Relaxed structures from a DFT study of Al(N(CH3)2)(Me-amd) adsorbed on Al/Co-terminated CoAl(110)

They can include metastable forms and reference structures, such as a clean host or a free molecule. Learned potentials proposed many of the starting structures, and made any amorphous part.

A slab (Al57C6Co56H15N3), relaxed in rev-vdW-DF2 with the first 56 atoms held:
137
Lattice="13.9062 0 0 -4.6354 11.472 0 0 0 25" pbc="T T F"
Al 0 0 6
Al 6.953 0 6
Co 4.635 0.819 6
Co 11.589 0.819 6
Al 2.318 1.639 6
Al 9.271 1.639 6
Co 0 2.458 6
Co 6.953 2.458 6
Al 4.635 3.278 6
Al 11.589 3.278 6
Co 2.318 4.097 6
Co 9.271 4.097 6
Al 0 4.917 6
Al 6.953 4.917 6
Co -2.318 5.736 6
Co 4.635 5.736 6
Al 2.318 6.555 6
Al 9.271 6.555 6
Co 0 7.375 6
Co 6.953 7.375 6
Al -2.318 8.194 6
Al 4.635 8.194 6
Co 2.318 9.014 6
Co 9.271 9.014 6
Al 0 9.833 6
Al 6.953 9.833 6
Co -2.318 10.653 6
Co 4.635 10.653 6
Al 3.477 0 8.007
Al 10.43 0 8.007
Co 1.159 0.819 8.007
Co 8.112 0.819 8.007
Al 5.794 1.639 8.007
Al 12.747 1.639 8.007
Co 3.477 2.458 8.007
Co 10.43 2.458 8.007
Al 1.159 3.278 8.007
Al 8.112 3.278 8.007
Co -1.159 4.097 8.007
Co 5.794 4.097 8.007
Al 3.477 4.917 8.007
Al 10.43 4.917 8.007
Co 1.159 5.736 8.007
Co 8.112 5.736 8.007
Al -1.159 6.555 8.007
Al 5.794 6.555 8.007
Co 3.477 7.375 8.007
Co 10.43 7.375 8.007
Al 1.159 8.194 8.007
Al 8.112 8.194 8.007
Co -1.159 9.014 8.007
Co 5.794 9.014 8.007
Al -3.477 9.833 8.007
Al 3.477 9.833 8.007
Co 1.159 10.653 8.007
Co 8.112 10.653 8.007
Al 0.001 0.001 10.01
Co 4.636 0.818 9.994
Co 11.588 0.824 9.991
Al 2.319 1.637 10.02
Al 9.27 1.635 10.012
Co 0.006 2.456 9.991
Co 6.949 2.462 9.99
Al 4.634 3.277 10.014
Al 11.596 3.276 10.011
Co 2.319 4.097 9.994
Co 9.257 4.112 10.005
Al 0.001 4.916 10.009
Co -2.319 5.745 9.979
Co 4.636 5.732 9.991
Al 9.255 6.545 10.049
Al 2.315 6.553 10.019
Co -0.001 7.375 9.995
Co 6.961 7.359 10.006
Al -2.31 8.2 10.007
Al 4.631 8.196 10.013
Co 2.316 9.011 9.996
Co 9.279 9.01 9.979
Al 0 9.832 10.017
Al 6.953 9.841 10.01
Co -2.317 10.652 9.995
Co 4.633 10.653 9.995
Al 2.317 11.47 10.017
Al 6.959 4.922 10.063
Co 1.151 0.804 11.941
Co 8.113 0.813 11.94
Co 3.483 2.46 11.941
Co 10.427 2.46 11.931
Co -1.132 4.096 11.93
Co 1.138 5.73 11.941
Co 3.47 7.376 11.941
Co 10.428 7.375 11.949
Co -1.16 9.014 11.939
Co 5.797 9.015 11.93
Co 1.157 10.644 11.941
Co 8.117 10.677 11.931
Co 5.767 4.079 11.953
Al 10.48 4.905 12.036
Al 8.12 8.247 12.039
Al 3.471 0.001 12.129
Al 10.433 0.002 12.134
Al 5.793 1.622 12.13
Al 12.745 1.65 12.135
Al 1.167 3.264 12.134
Al 8.105 3.256 12.075
Al 3.456 4.919 12.132
Al -1.178 6.559 12.138
Al 5.771 6.559 12.075
Al 1.154 8.186 12.131
Al -3.48 9.817 12.138
Al 3.478 9.831 12.133
Co 8.115 5.74 12.224
Al 9.782 6.892 14.13
N 8.197 5.814 14.324
H 9.286 4 14.615
H 6.922 7.506 14.601
H 7.529 3.871 14.911
H 6.142 5.927 14.904
C 8.41 4.531 15.019
C 7.085 6.497 15.011
H -1.719 4.705 15.084
H 8.67 9.918 15.149
N 11.083 6.419 15.491
N 9.849 8.245 15.518
H -0.742 6.029 15.743
C -1.726 5.532 15.809
H -3.627 10.318 15.776
C 9.449 9.594 15.854
H 8.582 4.705 16.099
H 7.308 6.597 16.091
C -3.019 7.609 16.076
H -1.309 8.731 16.657
H -1.828 5.094 16.819
H 9.027 9.658 16.873
C -2.14 8.187 17.137
H -1.706 7.401 17.767
H -2.688 8.899 17.766

A slab (Al57C6Co56H15N3), relaxed in rev-vdW-DF2 with the first 56 atoms held:
137
Lattice="13.9062 0 0 -4.6354 11.472 0 0 0 25" pbc="T T F"
Al 0 0 6
Al 6.953 0 6
Co 4.635 0.819 6
Co 11.589 0.819 6
Al 2.318 1.639 6
Al 9.271 1.639 6
Co 0 2.458 6
Co 6.953 2.458 6
Al 4.635 3.278 6
Al 11.589 3.278 6
Co 2.318 4.097 6
Co 9.271 4.097 6
Al 0 4.917 6
Al 6.953 4.917 6
Co -2.318 5.736 6
Co 4.635 5.736 6
Al 2.318 6.555 6
Al 9.271 6.555 6
Co 0 7.375 6
Co 6.953 7.375 6
Al -2.318 8.194 6
Al 4.635 8.194 6
Co 2.318 9.014 6
Co 9.271 9.014 6
Al 0 9.833 6
Al 6.953 9.833 6
Co -2.318 10.653 6
Co 4.635 10.653 6
Al 3.477 0 8.007
Al 10.43 0 8.007
Co 1.159 0.819 8.007
Co 8.112 0.819 8.007
Al 5.794 1.639 8.007
Al 12.747 1.639 8.007
Co 3.477 2.458 8.007
Co 10.43 2.458 8.007
Al 1.159 3.278 8.007
Al 8.112 3.278 8.007
Co -1.159 4.097 8.007
Co 5.794 4.097 8.007
Al 3.477 4.917 8.007
Al 10.43 4.917 8.007
Co 1.159 5.736 8.007
Co 8.112 5.736 8.007
Al -1.159 6.555 8.007
Al 5.794 6.555 8.007
Co 3.477 7.375 8.007
Co 10.43 7.375 8.007
Al 1.159 8.194 8.007
Al 8.112 8.194 8.007
Co -1.159 9.014 8.007
Co 5.794 9.014 8.007
Al -3.477 9.833 8.007
Al 3.477 9.833 8.007
Co 1.159 10.653 8.007
Co 8.112 10.653 8.007
Al 0.011 0.004 10.003
Al 6.956 0.001 10.021
Co 4.64 0.821 9.996
Co 11.59 0.818 9.982
Al 2.319 1.635 10.014
Al 9.272 1.641 10.013
Co -0.003 2.46 9.991
Co 6.954 2.458 9.998
Al 4.636 3.277 10.016
Al 11.584 3.279 10.014
Co 2.318 4.096 9.994
Co 9.267 4.103 9.992
Al 0 4.915 10.016
Al 6.952 4.917 10.019
Co -2.315 5.732 9.989
Co 4.634 5.735 9.995
Al 2.317 6.554 10.018
Al 9.27 6.56 10.006
Co 0.002 7.372 9.991
Co 6.949 7.374 9.996
Al -2.318 8.194 10.016
Al 4.631 8.193 10.016
Co 2.316 9.014 9.996
Co 9.282 9.029 10.012
Al -0.002 9.834 10.01
Al 6.946 9.826 10.002
Co -2.33 10.642 10.02
Co 4.637 10.652 9.998
Co 1.153 0.806 11.929
Co 8.133 0.826 11.945
Co 3.478 2.457 11.94
Co 10.42 2.462 11.935
Co -1.161 4.09 11.94
Co 5.79 4.094 11.941
Co 1.156 5.733 11.942
Co 8.117 5.751 11.938
Co 3.474 7.375 11.942
Co 10.427 7.371 11.921
Co -1.162 9.015 11.929
Co 5.787 9.013 11.936
Co 1.156 10.647 11.94
Co 8.129 10.666 11.918
Al 10.461 0.005 12.126
Al 5.802 1.633 12.132
Al 12.728 1.633 12.104
Al 1.156 3.267 12.116
Al 8.111 3.289 12.134
Al 3.473 4.915 12.13
Al 10.43 4.917 12.127
Al -1.163 6.554 12.121
Al 5.796 6.553 12.124
Al 1.152 8.191 12.129
Al 8.119 8.223 12.096
Al 3.474 9.841 12.125
Al -1.16 11.468 12.104
Al -3.462 9.798 12.493
Al 8.505 10.921 14.185
N -3.74 9.978 14.543
H 1.979 0.325 14.73
H 9.271 8.06 14.779
H 5.91 8.969 14.911
H 0.402 2.511 15.211
H -1.737 10.338 15.186
C -2.734 10.814 15.225
H 12.629 3.072 15.307
H -2.925 8.143 15.259
C 10.027 8.698 15.265
N 12.931 0.963 15.39
N 7.071 10.608 15.447
H 4.967 10.299 15.603
C -0.567 2.318 15.692
C 5.924 9.758 15.68
C 11.83 0.39 15.9
H 10.192 1.722 16.139
H 9.72 8.871 16.312
H -3.01 10.975 16.283
H 5.972 9.266 16.668
C 10.842 1.094 16.771
H -0.44 2.476 16.777
H 10.21 0.387 17.321
H 11.35 1.758 17.483

A slab (Al57C6Co56H15N3), relaxed in rev-vdW-DF2 with the first 56 atoms held:
137
Lattice="13.9062 0 0 -4.6354 11.472 0 0 0 25" pbc="T T F"
Al 0 0 6
Al 6.953 0 6
Co 4.635 0.819 6
Co 11.589 0.819 6
Al 2.318 1.639 6
Al 9.271 1.639 6
Co 0 2.458 6
Co 6.953 2.458 6
Al 4.635 3.278 6
Al 11.589 3.278 6
Co 2.318 4.097 6
Co 9.271 4.097 6
Al 0 4.917 6
Al 6.953 4.917 6
Co -2.318 5.736 6
Co 4.635 5.736 6
Al 2.318 6.555 6
Al 9.271 6.555 6
Co 0 7.375 6
Co 6.953 7.375 6
Al -2.318 8.194 6
Al 4.635 8.194 6
Co 2.318 9.014 6
Co 9.271 9.014 6
Al 0 9.833 6
Al 6.953 9.833 6
Co -2.318 10.653 6
Co 4.635 10.653 6
Al 3.477 0 8.007
Al 10.43 0 8.007
Co 1.159 0.819 8.007
Co 8.112 0.819 8.007
Al 5.794 1.639 8.007
Al 12.747 1.639 8.007
Co 3.477 2.458 8.007
Co 10.43 2.458 8.007
Al 1.159 3.278 8.007
Al 8.112 3.278 8.007
Co -1.159 4.097 8.007
Co 5.794 4.097 8.007
Al 3.477 4.917 8.007
Al 10.43 4.917 8.007
Co 1.159 5.736 8.007
Co 8.112 5.736 8.007
Al -1.159 6.555 8.007
Al 5.794 6.555 8.007
Co 3.477 7.375 8.007
Co 10.43 7.375 8.007
Al 1.159 8.194 8.007
Al 8.112 8.194 8.007
Co -1.159 9.014 8.007
Co 5.794 9.014 8.007
Al -3.477 9.833 8.007
Al 3.477 9.833 8.007
Co 1.159 10.653 8.007
Co 8.112 10.653 8.007
Al 0.001 0.001 10.01
Co 4.636 0.818 9.994
Co 11.588 0.824 9.991
Al 2.318 1.637 10.02
Al 9.27 1.635 10.012
Co 0.006 2.456 9.991
Co 6.949 2.462 9.99
Al 4.634 3.277 10.014
Al 11.596 3.276 10.011
Co 2.319 4.097 9.994
Co 9.257 4.112 10.006
Al 0.001 4.917 10.009
Co -2.319 5.745 9.979
Co 4.637 5.732 9.991
Al 9.255 6.545 10.049
Al 2.315 6.553 10.019
Co -0.001 7.375 9.994
Co 6.961 7.358 10.005
Al -2.31 8.2 10.007
Al 4.631 8.196 10.013
Co 2.316 9.012 9.996
Co 9.278 9.01 9.979
Al 0 9.833 10.017
Al 6.952 9.842 10.01
Co -2.317 10.652 9.995
Co 4.633 10.653 9.995
Al 2.316 11.47 10.017
Al 6.96 4.922 10.063
Co 1.151 0.804 11.942
Co 8.112 0.813 11.94
Co 3.483 2.46 11.941
Co 10.427 2.461 11.93
Co -1.133 4.097 11.931
Co 1.138 5.73 11.941
Co 3.47 7.376 11.941
Co 10.428 7.375 11.95
Co -1.16 9.014 11.939
Co 5.796 9.016 11.93
Co 1.157 10.645 11.941
Co 8.116 10.678 11.93
Co 5.766 4.08 11.952
Al 10.481 4.907 12.039
Al 8.117 8.247 12.037
Al 3.471 0.001 12.129
Al 10.432 0.002 12.133
Al 5.793 1.623 12.13
Al 12.745 1.65 12.134
Al 1.167 3.264 12.134
Al 8.104 3.256 12.074
Al 3.456 4.92 12.132
Al -1.178 6.559 12.137
Al 5.771 6.559 12.075
Al 1.154 8.186 12.131
Al -3.481 9.816 12.138
Al 3.477 9.832 12.133
Co 8.116 5.739 12.223
Al 9.756 6.925 14.13
N 8.21 5.792 14.323
H 9.376 4.023 14.603
H 6.865 7.425 14.612
H 7.627 3.818 14.904
H 6.155 5.812 14.908
C 8.48 4.515 15.011
C 7.071 6.422 15.016
H -1.671 4.861 15.149
H 8.504 9.923 15.085
N 11.052 6.531 15.518
N 9.743 8.304 15.495
H -0.758 6.24 15.787
C 9.267 9.63 15.822
H -3.841 10.392 15.782
C -1.719 5.7 15.858
H 8.648 4.692 16.091
H 7.292 6.525 16.096
C -3.111 7.718 16.083
H -1.494 8.961 16.687
H 8.801 9.668 16.823
H -1.805 5.278 16.875
C -2.282 8.347 17.156
H -1.792 7.589 17.778
H -2.886 9.006 17.79

A slab (Al57C6Co56H15N3), relaxed in rev-vdW-DF2 with the first 56 atoms held:
137
Lattice="13.9062 0 0 -4.6354 11.472 0 0 0 25" pbc="T T F"
Al 0 0 6
Al 6.953 0 6
Co 4.635 0.819 6
Co 11.589 0.819 6
Al 2.318 1.639 6
Al 9.271 1.639 6
Co 0 2.458 6
Co 6.953 2.458 6
Al 4.635 3.278 6
Al 11.589 3.278 6
Co 2.318 4.097 6
Co 9.271 4.097 6
Al 0 4.917 6
Al 6.953 4.917 6
Co -2.318 5.736 6
Co 4.635 5.736 6
Al 2.318 6.555 6
Al 9.271 6.555 6
Co 0 7.375 6
Co 6.953 7.375 6
Al -2.318 8.194 6
Al 4.635 8.194 6
Co 2.318 9.014 6
Co 9.271 9.014 6
Al 0 9.833 6
Al 6.953 9.833 6
Co -2.318 10.653 6
Co 4.635 10.653 6
Al 3.477 0 8.007
Al 10.43 0 8.007
Co 1.159 0.819 8.007
Co 8.112 0.819 8.007
Al 5.794 1.639 8.007
Al 12.747 1.639 8.007
Co 3.477 2.458 8.007
Co 10.43 2.458 8.007
Al 1.159 3.278 8.007
Al 8.112 3.278 8.007
Co -1.159 4.097 8.007
Co 5.794 4.097 8.007
Al 3.477 4.917 8.007
Al 10.43 4.917 8.007
Co 1.159 5.736 8.007
Co 8.112 5.736 8.007
Al -1.159 6.555 8.007
Al 5.794 6.555 8.007
Co 3.477 7.375 8.007
Co 10.43 7.375 8.007
Al 1.159 8.194 8.007
Al 8.112 8.194 8.007
Co -1.159 9.014 8.007
Co 5.794 9.014 8.007
Al -3.477 9.833 8.007
Al 3.477 9.833 8.007
Co 1.159 10.653 8.007
Co 8.112 10.653 8.007
Al -0.001 0.005 10.007
Al 6.952 -0.001 10.018
Co 4.637 0.816 9.991
Co 11.584 0.819 9.996
Al 2.317 1.638 10.016
Al 9.267 1.638 10.017
Co 0.011 2.473 10.011
Co 6.951 2.458 9.996
Al 4.633 3.279 10.011
Al 11.581 3.27 10.001
Co 2.306 4.087 10.02
Co 9.272 4.097 9.998
Al 0.011 4.921 10.003
Al 6.956 4.917 10.021
Co -2.317 5.734 9.982
Co 4.64 5.737 9.996
Al 2.32 6.552 10.014
Al 9.272 6.558 10.013
Co -0.002 7.377 9.991
Co 6.954 7.375 9.998
Al -2.322 8.195 10.014
Al 4.636 8.194 10.016
Co 2.318 9.012 9.994
Co 9.267 9.019 9.992
Al 0 9.832 10.016
Al 6.952 9.833 10.018
Co -2.315 10.648 9.989
Co 4.634 10.652 9.995
Co 1.157 0.817 11.921
Co 8.109 0.82 11.942
Co 3.472 2.459 11.929
Co 10.423 2.457 11.936
Co -1.145 4.108 11.918
Co 5.792 4.092 11.941
Co 1.154 5.725 11.929
Co 8.132 5.743 11.945
Co 3.478 7.373 11.94
Co 10.42 7.379 11.935
Co -1.162 9.005 11.941
Co 5.791 9.01 11.941
Co 1.157 10.65 11.942
Co 8.117 10.667 11.938
Al 5.787 1.636 12.129
Al 12.756 1.666 12.095
Al 8.11 3.285 12.125
Al 3.477 4.913 12.104
Al 10.46 4.922 12.126
Al -1.178 6.546 12.105
Al 5.802 6.55 12.132
Al 1.156 8.185 12.117
Al 8.111 8.205 12.135
Al -3.477 9.834 12.127
Al 3.473 9.832 12.13
Al -1.163 11.47 12.121
Al 5.796 11.469 12.123
Al 1.172 3.245 12.494
Al -0.791 4.334 14.189
N 0.892 3.426 14.542
H 1.933 5.271 14.72
H 0.048 1.486 14.782
H 10.567 2.312 14.893
H 2.886 3.837 15.182
C 1.878 4.289 15.22
H 0.283 7.425 15.224
H 1.754 1.616 15.267
C 0.785 2.146 15.268
H -1.412 7.93 15.339
N 11.692 3.97 15.449
N -1.041 5.831 15.408
H 9.598 3.605 15.618
C 10.57 3.087 15.676
C -0.674 7.197 15.713
C 11.782 5.223 15.913
H 10.082 6.474 16.161
H 0.47 2.314 16.314
H 1.599 4.449 16.277
H 10.638 2.578 16.654
C 10.774 5.889 16.791
H -0.542 7.354 16.798
H 10.187 5.159 17.36
H -2.649 6.588 17.486
